Relaxed crystal structures

SrAlPO (P63mc), relaxed in r2SCAN:
{"group": "P6_3mc", "cell": {"a": 3.931, "c": 11.574}, "sites": [["Sr", "2b", "1/3", "2/3", 0], ["O", "2a", 0, 0, 0.0773], ["Al", "2a", 0, 0, 0.2282], ["P", "2b", "1/3", "2/3", 0.2999]]}

BaAlSbO (P63mc), relaxed in r2SCAN:
{"group": "P6_3mc", "cell": {"a": 4.358, "c": 12.641}, "sites": [["Ba", "2b", "1/3", "2/3", 0], ["O", "2a", 0, 0, 0.0677], ["Al", "2a", 0, 0, 0.206], ["Sb", "2b", "1/3", "2/3", 0.2864]]}

LaAlCO (P4/nmm), relaxed in r2SCAN:
{"group": "P4/nmm", "origin": 2, "cell": {"a": 3.807, "c": 8.36}, "sites": [["La", "2c", 0.25, 0.25, 0.1592], ["O", "2a", 0.75, 0.25, 0], ["Al", "2b", 0.75, 0.25, 0.5], ["C", "2c", 0.25, 0.25, 0.6021]]}

La2AlO3N (Cmcm), relaxed in r2SCAN:
{"group": "Cmcm", "cell": {"a": 5.309, "b": 12.904, "c": 5.318}, "sites": [["Al", "4c", 0, 0.2614, 0.25], ["O", "8d", 0.25, 0.25, 0], ["N", "4c", 0, 0.4161, 0.25], ["O", "4c", 0, 0.0836, 0.25], ["La", "4c", 0, 0.6034, 0.25], ["La", "4c", 0, 0.8913, 0.25]]}

La2AlO3N (P4/nmm), relaxed in r2SCAN:
{"group": "P4/nmm", "origin": 2, "cell": {"a": 3.852, "c": 13.082}, "sites": [["O", "2a", 0.75, 0.25, 0], ["La", "2c", 0.25, 0.25, 0.1018], ["O", "4f", 0.75, 0.25, 0.2448], ["Al", "2c", 0.25, 0.25, 0.7254], ["N", "2c", 0.25, 0.25, 0.5829], ["La", "2c", 0.25, 0.25, 0.3983]]}
